Relaxed structures from a DFT study of these cases:
- an O vacancy with added S near the interface of amorphous HfO2 on amorphous In3GaZn2O8
- an O vacancy near the interface of amorphous HfO2 on amorphous In3GaZn2O8

They can include metastable forms and reference structures, such as a clean host or a free molecule. Learned potentials proposed many of the starting structures, and made any amorphous part.

A periodic cell (Ga10Hf40In30O159SZn20, charge +3, net moment 1 μB), relaxed in HSE06:
260
Lattice="11 0 0 0 11 0 0 0 26.6804" pbc="T T T"
O 4.341 5.785 0.326
In 1.735 9.276 0.281
O 5.085 0.035 0.541
O 3.485 8.296 0.739
Ga 0.826 4.109 0.764
O 10.519 5.431 0.91
In 9.636 1.844 0.963
Zn 5.083 1.912 1.087
O 0.427 7.812 1.137
O 7.015 5.335 1.426
Zn 6.922 7.428 1.419
O 7.451 9.673 1.467
O 8.876 7.385 1.576
In 9.628 9.443 1.804
O 0.603 2.624 1.915
O 0.721 10.234 1.92
In 1.896 0.968 1.972
O 1.942 5.074 2.001
In 4.861 9.53 1.974
In 3.675 6.529 2.114
Zn 7.215 0.423 2.247
In 8.898 5.303 2.31
O 3.571 2.167 2.399
Ga 0.749 6.488 2.41
O 9.237 0.45 2.513
O 6.426 2.29 2.526
Zn 5.956 4.149 2.474
O 9.166 3.243 2.737
O 5.396 7.638 2.767
O 3.141 10.429 2.947
Zn 3.022 3.81 3.251
O 2.142 7.354 3.305
O 4.597 5.04 3.471
O 5.82 10.706 3.559
O 10.516 5.958 3.659
In 1.566 9.261 3.705
Zn 4.289 0.886 3.786
Zn 7.823 2.369 3.912
In 10.985 3.41 3.938
O 10.296 9.137 3.888
O 7.91 5.679 4.185
O 0.698 1.327 4.274
In 10.006 0.149 4.554
In 5.811 6.615 4.634
In 9.274 7.419 4.644
O 1.855 3.863 4.79
O 7.314 8.11 4.94
O 8.073 0.672 4.996
In 6.685 9.967 5.339
O 3.585 1.436 5.445
O 7.119 3.075 5.591
O 9.801 3.683 5.613
O 3.896 6.918 5.723
Ga 8.107 4.671 5.758
O 1.893 9.246 5.764
In 2.638 5.272 6.095
In 1.615 1.47 6.176
O 6.315 5.459 6.274
O 4.764 9.772 6.348
Zn 5.481 3.542 6.495
O 9.944 8.088 6.493
Ga 3.42 8.501 6.479
O 10.789 0.176 6.569
Ga 4.31 0.502 6.854
In 7.65 1.477 6.969
Zn 0.362 9.313 6.951
O 3.833 4.047 7.217
O 0.978 5.618 7.232
O 8.83 5.47 7.305
O 7.421 10.423 7.251
O 5.603 1.626 7.467
In 10.553 4.07 7.591
O 2.762 0.498 7.832
Ga 9.148 7.201 7.827
O 0.913 2.428 7.938
O 9.12 2.338 8.079
Zn 6.661 5.991 8.075
O 2.925 8.179 8.309
In 10.434 0.712 8.582
O 6.56 4.059 8.678
Zn 1.314 6.761 8.699
O 7.567 7.634 8.675
O 0.571 9.756 8.929
In 7.02 9.689 9.105
In 4.562 4.342 9.153
O 10.391 7.173 9.215
Zn 2.187 2.162 9.387
In 2.717 10.074 9.36
Zn 5.451 1.339 9.494
O 2.868 5.403 9.624
O 4.932 10.421 9.598
O 10.095 4.381 9.677
O 5.416 6.342 9.716
O 9.035 10.148 9.732
In 8.162 3.34 9.776
O 7.307 1.313 9.873
O 4.07 2.554 10.05
In 3.689 7.306 10.14
Ga 10.332 8.864 10.145
O 10.494 1.287 10.553
O 2.3 0.564 10.709
Ga 9.753 5.934 10.701
O 1.512 7.188 10.732
O 7.981 5.258 11.12
In 6.925 7.03 11.068
O 6.549 9.044 11.098
In 8.592 0.636 11.335
O 1.763 3.083 11.286
In 1.773 5.121 11.348
O 9.092 7.655 11.276
O 3.427 8.985 11.345
Ga 5.043 10.013 11.583
Zn 0.752 0.233 11.783
O 8.651 2.771 11.832
O 0.051 9.422 11.844
In 3.459 1.834 12.013
In 10.75 2.957 11.962
O 10.787 5.186 12.116
O 5.282 0.778 12.254
In 1.621 8.101 12.588
O 5.584 6.587 12.702
O 4.819 3.606 12.845
Zn 8.124 4.36 12.828
O 2.689 5.999 13.005
In 9.348 8.715 13.066
O 8.228 10.651 13.098
O 10.739 1.174 13.157
Ga 4.388 5.418 13.383
O 2.513 0.865 13.621
O 5.161 9.744 13.594
S 6.147 3.187 13.653
O 10.937 7.407 13.717
O 0.861 3.619 13.941
Zn 5.96 7.998 14.023
O 7.864 7.858 14.123
Hf 6.203 0.384 14.268
Hf 0.07 5.487 14.32
O 9.151 4.622 14.369
O 2.524 8.459 14.402
Zn 3.321 10.241 14.402
Zn 9.532 0.48 14.655
Hf 0.953 1.767 14.779
O 4.364 5.297 15.217
O 5.083 1.961 15.269
O 0.274 10.734 15.424
O 7.829 0.377 15.507
Zn 8.367 6.785 15.553
O 10.137 2.227 15.655
Hf 3.163 7.058 15.651
O 4.989 7.919 15.733
O 1.539 5.825 15.788
O 10.055 5.947 16.135
O 5.501 10.662 16.075
O 2.195 2.098 16.312
Hf 5.656 4.013 16.311
O 7.013 5.528 16.269
O 2.884 10.538 16.319
O 7.389 2.864 16.417
Hf 9.195 3.864 16.357
Hf 4.089 1.058 16.908
Hf 1.116 9.748 16.919
O 7.638 7.933 17.127
Hf 5.8 8.96 17.245
O 2.344 7.867 17.308
Hf 7.759 1.018 17.4
O 4.103 3.349 17.385
O 0.09 4.077 17.51
O 10.689 8.232 17.478
Hf 0.547 6.308 17.598
O 9.468 10.74 17.755
Hf 1.986 3.27 17.916
O 8.69 4.774 18.122
O 5.843 1.318 18.264
O 9.158 2.145 18.338
Hf 7.15 6.084 18.253
O 5.922 4.531 18.429
Hf 8.987 8.868 18.444
O 5.293 7.414 18.472
O 4.457 9.935 18.534
O 7.165 10.11 18.504
O 1.167 10.72 18.63
O 3.249 1.737 18.737
O 2.079 5.183 18.697
O 0.814 2.21 19.221
Hf 10.385 0.647 19.374
Hf 10.03 3.753 19.438
Hf 5.104 2.959 19.455
O 10.671 5.93 19.486
O 8.304 7.231 19.54
Hf 3.637 8.209 19.523
O 1.556 7.807 19.873
O 9.949 9.54 20.1
Hf 5.833 10.732 20.065
Hf 2.406 0.736 20.255
O 6.75 2.618 20.461
O 8.59 4.603 20.614
Hf 1.519 5.837 20.637
O 3.664 6.538 20.629
O 4.502 1.108 20.77
O 9.73 2.064 20.782
O 2.691 9.808 20.847
O 5.022 9.072 20.941
O 0.544 0.268 21.12
O 4.282 3.794 21.101
O 0.374 4.102 21.09
Hf 9.29 6.376 21.164
Hf 0.672 9.122 21.276
O 7.297 10.669 21.362
O 2.258 2.038 21.804
O 0.095 7.034 21.891
Hf 7.526 3.54 22.004
O 8.06 7.648 22.125
Hf 0.238 2.253 22.166
O 6.402 5.255 22.346
Hf 4.379 5.569 22.284
O 2.25 5.697 22.528
Hf 4.151 2.22 22.693
Hf 3.864 9.213 22.69
Hf 8.206 9.57 22.679
O 1.941 8.622 22.89
O 10.213 9.422 22.857
O 8.835 5.336 23.038
O 4.177 0.116 23.155
O 6.215 2.413 23.233
O 8.938 2.651 23.307
O 4.77 7.433 23.28
O 4.037 4.092 23.633
O 0.569 0.747 23.768
Hf 7.274 6.617 23.809
Hf 1.344 6.897 23.847
O 0.442 3.334 23.874
O 7.273 8.682 24.264
O 8.611 10.952 24.26
O 3.228 1.906 24.608
Hf 9.708 4.271 24.599
Hf 7.536 1.744 24.687
Hf 10.505 10.292 24.733
O 6.136 0.245 24.939
O 10.934 5.957 24.92
O 3.761 9.258 24.881
O 5.757 5.844 24.984
O 2.818 6.334 25.043
Hf 4.135 0.185 25.303
Hf 1.167 1.943 25.3
O 0.59 8.544 25.276
O 8.018 3.55 25.491
O 8.449 6.267 25.454
Hf 3.836 4.351 25.61
Hf 4.492 7.422 25.612
Hf 7.288 9.928 26.078
O 10.858 0.6 26.244
O 10.576 3.151 26.225
O 9.295 9.189 26.224
O 2.153 3.559 26.303
Zn 6.727 4.713 26.311
O 5.272 3.202 26.375
Hf 10.046 7.167 26.373
O 2.392 0.335 26.53
O 7.944 0.995 26.645
O 6.054 8.325 26.559

A periodic cell (Ga10Hf40In30O159SZn20, charge +4), relaxed in HSE06:
260
Lattice="11 0 0 0 11 0 0 0 26.6804" pbc="T T T"
O 4.319 5.841 0.343
In 1.729 9.323 0.301
O 5.091 0.064 0.556
O 3.48 8.343 0.749
Ga 0.817 4.15 0.784
O 10.498 5.459 0.901
In 9.634 1.881 0.996
Zn 5.084 1.945 1.113
O 0.436 7.836 1.145
O 7.005 5.377 1.444
Zn 6.921 7.47 1.443
O 7.444 9.706 1.489
O 8.878 7.423 1.599
In 9.62 9.477 1.826
O 0.597 2.659 1.924
O 0.706 10.267 1.927
In 1.882 1.001 2.014
O 1.935 5.108 2.013
In 4.849 9.564 1.998
In 3.672 6.564 2.143
Zn 7.21 0.444 2.295
In 8.894 5.32 2.312
O 3.569 2.192 2.415
Ga 0.751 6.522 2.429
O 9.231 0.477 2.533
Zn 5.972 4.17 2.497
O 6.427 2.31 2.55
O 9.159 3.26 2.739
O 5.389 7.671 2.78
O 3.128 10.458 2.958
Zn 3.023 3.839 3.256
O 2.139 7.391 3.318
O 4.598 5.061 3.47
O 5.806 10.726 3.577
O 10.515 5.965 3.658
In 1.552 9.294 3.715
Zn 4.284 0.914 3.804
Zn 7.836 2.376 3.936
In 10.989 3.426 3.945
O 10.292 9.152 3.899
O 7.91 5.667 4.192
O 0.704 1.325 4.267
In 9.998 0.164 4.569
In 5.809 6.614 4.639
In 9.265 7.423 4.631
O 1.858 3.863 4.792
O 7.309 8.109 4.925
O 8.063 0.666 5.01
In 6.676 9.961 5.341
O 3.578 1.416 5.471
O 7.119 3.052 5.614
O 9.796 3.655 5.608
O 3.89 6.895 5.718
Ga 8.099 4.653 5.763
O 1.881 9.25 5.767
In 2.647 5.248 6.117
In 1.614 1.453 6.181
O 6.303 5.437 6.26
O 4.753 9.741 6.344
Zn 5.474 3.507 6.488
O 9.93 8.051 6.49
Ga 3.402 8.479 6.457
O 10.795 0.156 6.563
Ga 4.294 0.462 6.873
Zn 0.339 9.283 6.938
In 7.63 1.45 7.003
O 3.832 4.002 7.218
O 0.964 5.593 7.216
O 7.421 10.389 7.25
O 8.822 5.415 7.32
O 5.585 1.584 7.483
In 10.56 4.035 7.584
Ga 9.113 7.157 7.806
O 2.744 0.466 7.854
O 0.917 2.391 7.953
O 9.135 2.306 8.078
Zn 6.624 5.936 8.068
O 2.876 8.13 8.275
In 10.448 0.688 8.569
O 7.53 7.575 8.645
O 6.558 4.008 8.652
Zn 1.239 6.75 8.669
O 0.539 9.716 8.923
In 6.989 9.598 9.071
In 4.566 4.244 9.16
O 10.337 7.149 9.207
In 2.679 10.015 9.348
Zn 2.184 2.089 9.416
Zn 5.438 1.234 9.511
O 4.907 10.313 9.534
O 2.862 5.302 9.602
O 10.153 4.345 9.675
O 5.394 6.257 9.719
O 8.991 10.095 9.729
O 7.297 1.31 9.833
In 8.176 3.327 9.752
O 4.074 2.467 10.074
In 3.646 7.212 10.051
Ga 10.293 8.827 10.136
O 10.514 1.203 10.557
Ga 9.763 5.89 10.692
O 1.46 7.098 10.687
O 2.314 0.47 10.764
O 8.001 5.199 11.063
In 6.894 6.931 11.061
O 6.51 8.928 11.057
In 8.575 0.61 11.268
O 1.77 3 11.301
In 1.737 5.04 11.295
O 9.065 7.588 11.295
O 3.382 8.861 11.293
Ga 4.985 9.865 11.511
Zn 0.729 0.168 11.789
O 8.694 2.712 11.788
O 0.038 9.356 11.834
In 3.511 1.753 12.029
In 10.764 2.889 11.966
O 10.778 5.128 12.13
O 5.272 0.581 12.168
In 1.615 8.022 12.546
Zn 8.129 4.286 12.784
O 5.615 6.43 12.764
O 4.797 3.595 12.889
O 2.607 5.953 12.979
O 8.217 10.542 12.998
In 9.364 8.637 13.06
O 10.789 1.137 13.209
Ga 4.274 5.378 13.4
O 5.156 9.558 13.549
O 2.632 0.906 13.729
S 6.182 3.46 13.71
O 10.935 7.36 13.73
O 6.569 2.008 13.819
O 0.918 3.599 13.96
Hf 6.482 0.017 14.057
Zn 5.934 7.829 14.054
O 7.843 8.007 14.238
Hf 0.064 5.433 14.315
O 9.159 4.604 14.358
O 2.52 8.432 14.356
Zn 3.391 10.201 14.386
Zn 9.611 0.548 14.756
Hf 1.043 1.776 14.805
O 4.292 5.341 15.262
O 7.947 0.159 15.54
O 0.32 10.781 15.464
Zn 8.408 6.843 15.571
O 10.166 2.294 15.687
Hf 3.1 7.085 15.67
O 1.509 5.802 15.828
O 4.95 7.927 15.764
O 4.662 2.418 16.017
O 5.554 10.767 16.024
O 7.091 5.526 16.244
O 10.027 5.938 16.167
Hf 5.657 4.064 16.255
O 2.883 10.454 16.294
O 7.37 2.829 16.42
Hf 9.13 3.887 16.365
O 2.13 2.118 16.465
Hf 1.088 9.767 16.952
Hf 4.066 0.898 17.05
O 7.584 7.906 17.162
Hf 5.782 9.003 17.216
O 2.266 7.883 17.317
Hf 7.742 0.996 17.361
O 10.64 8.253 17.477
O 10.943 4.106 17.612
Hf 0.5 6.351 17.608
O 9.479 10.728 17.79
Hf 1.766 3.306 17.982
O 8.512 4.727 18.195
Hf 7.048 6.112 18.241
O 5.583 4.506 18.266
O 5.891 1.308 18.39
O 9.122 2.109 18.386
O 5.257 7.476 18.477
Hf 8.953 8.869 18.471
O 4.425 10.031 18.495
O 7.153 10.089 18.502
O 1.221 10.796 18.628
O 3.373 2.115 18.726
O 2.053 5.205 18.686
O 0.809 2.192 19.279
Hf 10.357 0.64 19.416
Hf 9.887 3.761 19.503
O 10.622 5.996 19.497
O 8.215 7.222 19.542
Hf 5.215 2.967 19.62
Hf 3.621 8.257 19.564
O 1.557 7.864 19.899
O 9.951 9.547 20.114
Hf 5.863 10.756 20.069
Hf 2.428 0.843 20.218
O 6.859 2.725 20.551
O 3.651 6.571 20.638
O 8.562 4.669 20.697
Hf 1.48 5.881 20.651
O 4.524 1.163 20.758
O 9.733 2.068 20.821
O 2.705 9.902 20.843
O 5.014 9.111 20.932
O 0.585 0.31 21.121
O 0.353 4.132 21.066
O 4.356 3.844 21.19
Hf 9.265 6.452 21.186
Hf 0.691 9.184 21.302
O 7.326 10.726 21.349
O 2.276 2.096 21.787
O 0.083 7.083 21.905
O 8.057 7.723 22.15
Hf 0.251 2.294 22.187
Hf 7.517 3.673 22.157
Hf 4.348 5.648 22.344
O 6.376 5.368 22.404
O 2.219 5.74 22.53
Hf 3.865 9.286 22.71
Hf 8.215 9.644 22.702
Hf 4.15 2.281 22.753
O 1.952 8.673 22.89
O 10.219 9.485 22.867
O 8.807 5.392 23.078
O 4.199 0.181 23.171
O 6.203 2.484 23.287
O 4.761 7.511 23.294
O 8.938 2.718 23.357
O 4.01 4.152 23.674
O 0.573 0.798 23.779
O 0.445 3.384 23.884
Hf 7.26 6.706 23.857
Hf 1.33 6.954 23.865
O 8.619 0.019 24.273
O 7.269 8.763 24.279
O 3.221 1.951 24.629
Hf 9.715 4.319 24.642
Hf 7.538 1.79 24.74
Hf 10.504 10.342 24.757
O 10.924 6.013 24.93
O 3.749 9.319 24.892
O 6.136 0.299 24.962
O 5.741 5.909 25.008
O 2.814 6.386 25.035
Hf 4.133 0.234 25.337
Hf 1.164 1.985 25.326
O 0.592 8.595 25.283
O 8.007 3.614 25.517
O 8.436 6.337 25.484
Hf 4.473 7.482 25.646
Hf 3.825 4.402 25.652
Hf 7.279 9.977 26.11
O 10.569 3.18 26.236
O 9.291 9.239 26.24
O 10.857 0.641 26.261
O 2.139 3.606 26.317
Zn 6.71 4.769 26.332
O 5.26 3.246 26.404
Hf 10.04 7.216 26.398
O 2.389 0.386 26.551
O 6.057 8.361 26.565
O 7.946 1.04 26.669

A periodic cell (Ga10Hf40In30O160Zn20), relaxed in r2SCAN:
260
Lattice="11 0 0 0 11 0 0 0 26.6804" pbc="T T T"
O 7.896 0.958 0.009
O 4.325 5.717 0.328
In 1.728 9.246 0.257
O 5.063 10.995 0.529
Ga 0.841 4.073 0.745
O 3.464 8.239 0.749
O 10.523 5.392 0.915
In 9.628 1.82 0.954
Zn 5.079 1.873 1.059
O 0.407 7.779 1.13
O 6.984 5.292 1.447
Zn 6.915 7.395 1.43
O 7.438 9.621 1.48
O 8.864 7.328 1.592
In 9.637 9.38 1.808
O 0.58 2.604 1.909
O 0.731 10.19 1.924
In 1.882 0.94 2.012
O 1.938 5.014 2.025
In 4.866 9.485 1.964
In 3.671 6.475 2.12
Zn 7.237 0.402 2.233
In 8.883 5.261 2.323
O 3.571 2.158 2.381
Ga 0.742 6.448 2.401
O 9.252 0.395 2.499
O 6.393 2.245 2.548
Zn 5.936 4.1 2.499
O 9.131 3.192 2.74
O 5.393 7.588 2.778
O 3.16 10.407 2.966
Zn 3.029 3.763 3.312
O 2.132 7.303 3.313
O 4.592 4.998 3.505
O 5.842 10.677 3.534
O 10.533 5.882 3.67
In 1.592 9.223 3.739
Zn 4.342 0.883 3.762
In 10.985 3.409 3.938
O 10.314 9.077 3.901
Zn 7.786 2.368 3.954
O 0.731 1.282 4.219
O 7.914 5.629 4.213
In 10.015 0.113 4.544
In 5.814 6.582 4.666
In 9.295 7.364 4.697
O 1.869 3.792 4.859
O 7.335 8.087 4.894
O 8.08 0.672 4.984
In 6.696 9.943 5.327
O 3.624 1.426 5.411
O 7.111 3.068 5.649
O 9.812 3.655 5.62
Ga 8.117 4.648 5.815
O 3.911 6.889 5.754
O 1.923 9.166 5.797
In 1.645 1.474 6.139
In 2.662 5.231 6.186
O 6.36 5.484 6.342
O 4.785 9.731 6.338
O 10.824 0.123 6.532
O 9.972 8.046 6.541
Ga 3.447 8.455 6.58
Zn 5.533 3.551 6.713
Ga 4.314 0.465 6.835
In 7.673 1.424 7.006
Zn 0.414 9.251 6.992
O 7.483 10.352 7.218
O 0.986 5.617 7.301
O 5.617 1.578 7.442
O 3.861 4.086 7.369
O 8.88 5.433 7.356
In 10.568 4.053 7.638
O 2.747 0.433 7.769
O 0.919 2.411 7.896
Ga 9.231 7.156 7.92
O 9.143 2.35 8.082
Zn 6.607 6.06 8.142
O 2.998 8.162 8.409
In 10.462 0.656 8.541
O 6.499 4.07 8.699
O 7.635 7.619 8.722
Zn 1.435 6.67 8.861
O 0.632 9.716 8.93
In 7.044 9.685 9.11
O 10.496 7.108 9.299
Zn 2.164 2.192 9.366
In 4.529 4.429 9.393
In 2.75 10.094 9.414
Zn 5.458 1.328 9.485
O 9.11 10.072 9.649
O 4.958 10.41 9.574
O 7.339 1.165 9.697
O 2.838 5.519 9.744
In 8.083 3.331 9.773
O 10.029 4.338 9.772
O 5.466 6.418 9.772
O 4.06 2.509 9.915
Ga 10.428 8.842 10.195
In 3.764 7.386 10.404
O 10.527 1.233 10.491
O 2.345 0.647 10.697
Ga 9.736 5.917 10.829
O 1.614 7.238 10.969
O 1.656 3.157 11.107
In 8.633 0.548 11.229
In 6.978 7.084 11.218
O 6.611 9.156 11.163
O 7.958 5.243 11.305
O 9.144 7.679 11.299
O 3.46 9.172 11.466
Ga 5.095 10.184 11.616
O 8.569 2.663 11.733
In 10.662 3.053 11.672
In 1.958 5.131 11.675
Zn 0.844 0.352 11.848
O 0.091 9.524 11.874
In 3.511 2.109 11.977
O 5.401 1.013 12.125
O 3.973 4.24 12.105
O 10.84 5.228 12.18
O 5.287 6.954 12.54
In 1.598 8.274 12.765
Zn 7.904 4.024 12.976
O 8.48 10.633 13.036
O 10.833 1.462 13.102
In 9.33 8.727 13.121
Ga 4.365 5.552 13.265
O 2.635 6.425 13.44
O 2.526 1.021 13.521
O 5.195 10.078 13.637
O 10.867 7.476 13.839
O 6.527 3.06 13.909
O 1.131 3.87 13.946
O 7.725 7.692 13.921
Zn 5.902 8.277 13.948
Hf 6.23 0.9 14.18
O 9.12 4.651 14.373
Hf 0.006 5.528 14.376
Zn 3.37 10.468 14.38
Zn 9.662 0.636 14.519
Hf 1.074 2.029 14.72
O 2.289 8.77 14.703
O 4.432 5.338 15.08
O 4.8 1.89 15.176
O 7.93 0.626 15.281
O 0.358 10.902 15.348
Zn 8.224 6.685 15.445
Hf 3.126 7.059 15.519
O 10.276 2.428 15.608
O 4.908 8.065 15.623
Hf 5.735 3.812 15.691
O 1.486 5.878 15.9
O 9.958 5.953 16.229
O 2.306 2.352 16.3
O 6.981 5.36 16.268
O 3.017 10.718 16.313
O 5.843 10.88 16.258
Hf 9.125 3.877 16.399
O 7.355 2.796 16.536
Hf 1.257 9.762 16.675
Hf 4.25 1.151 16.99
O 7.588 7.937 16.983
Hf 5.779 9 17.189
Hf 7.694 0.903 17.278
O 4.665 3.341 17.335
O 2.473 7.885 17.335
O 10.746 8.28 17.366
O 0.026 4.096 17.595
Hf 0.532 6.383 17.646
O 9.403 10.674 17.619
Hf 1.903 3.315 17.95
O 8.557 4.661 18.217
O 9.164 2.05 18.287
Hf 7.023 6.026 18.251
Hf 8.974 8.8 18.312
O 5.909 1.265 18.427
O 5.23 7.433 18.372
O 4.423 9.974 18.518
O 7.171 9.991 18.547
O 1.202 10.694 18.473
O 2.094 5.198 18.717
O 3.291 1.944 18.754
Hf 10.386 0.558 19.237
O 0.799 2.132 19.162
O 5.904 4.875 19.291
Hf 5.209 3.043 19.438
Hf 9.952 3.66 19.436
Hf 3.546 8.182 19.361
O 10.604 5.886 19.506
O 8.259 7.18 19.454
O 1.428 7.742 19.766
O 9.941 9.479 19.988
Hf 2.428 0.689 20.123
Hf 5.857 10.727 20.056
O 6.766 2.506 20.554
Hf 1.46 5.797 20.636
O 3.572 6.597 20.635
O 9.74 1.943 20.739
O 8.653 4.516 20.742
O 2.659 9.726 20.745
O 4.458 1.035 20.769
O 5.024 9.047 20.902
O 0.562 0.19 21.018
O 0.419 3.999 21.038
O 4.227 3.708 21.129
Hf 9.228 6.363 21.113
Hf 0.642 9.08 21.197
O 7.283 10.685 21.417
O 2.242 1.931 21.746
O 0.035 6.985 21.889
Hf 7.461 3.507 22.042
Hf 0.25 2.159 22.086
O 7.985 7.629 22.096
Hf 4.351 5.506 22.185
O 6.364 5.221 22.389
O 2.218 5.646 22.525
Hf 4.116 2.156 22.643
Hf 3.859 9.138 22.588
Hf 8.162 9.541 22.684
O 1.915 8.569 22.826
O 10.174 9.409 22.81
O 4.161 0.027 23.136
O 8.807 5.355 23.098
O 6.155 2.372 23.294
O 8.874 2.606 23.316
O 4.75 7.376 23.28
O 4 4.07 23.608
O 0.572 0.674 23.738
O 0.411 3.256 23.823
Hf 7.233 6.588 23.808
Hf 1.324 6.866 23.825
O 7.239 8.647 24.284
O 8.582 10.921 24.29
O 3.199 1.847 24.566
Hf 9.704 4.204 24.557
Hf 7.487 1.716 24.714
Hf 10.483 10.247 24.7
O 6.112 0.184 24.94
O 10.905 5.909 24.904
O 3.7 9.197 24.887
O 5.737 5.793 25.005
O 2.775 6.301 25.059
O 0.564 8.5 25.249
Hf 4.106 0.12 25.266
Hf 1.158 1.893 25.27
O 8.039 3.51 25.535
O 8.383 6.276 25.511
Hf 3.858 4.296 25.58
Hf 4.457 7.375 25.595
Hf 7.265 9.879 26.087
O 10.83 0.559 26.218
O 10.594 3.12 26.206
O 9.277 9.143 26.227
O 5.306 3.123 26.316
O 2.164 3.512 26.279
Zn 6.745 4.7 26.317
Hf 10.023 7.116 26.354
O 2.374 0.313 26.519
O 6.015 8.285 26.58
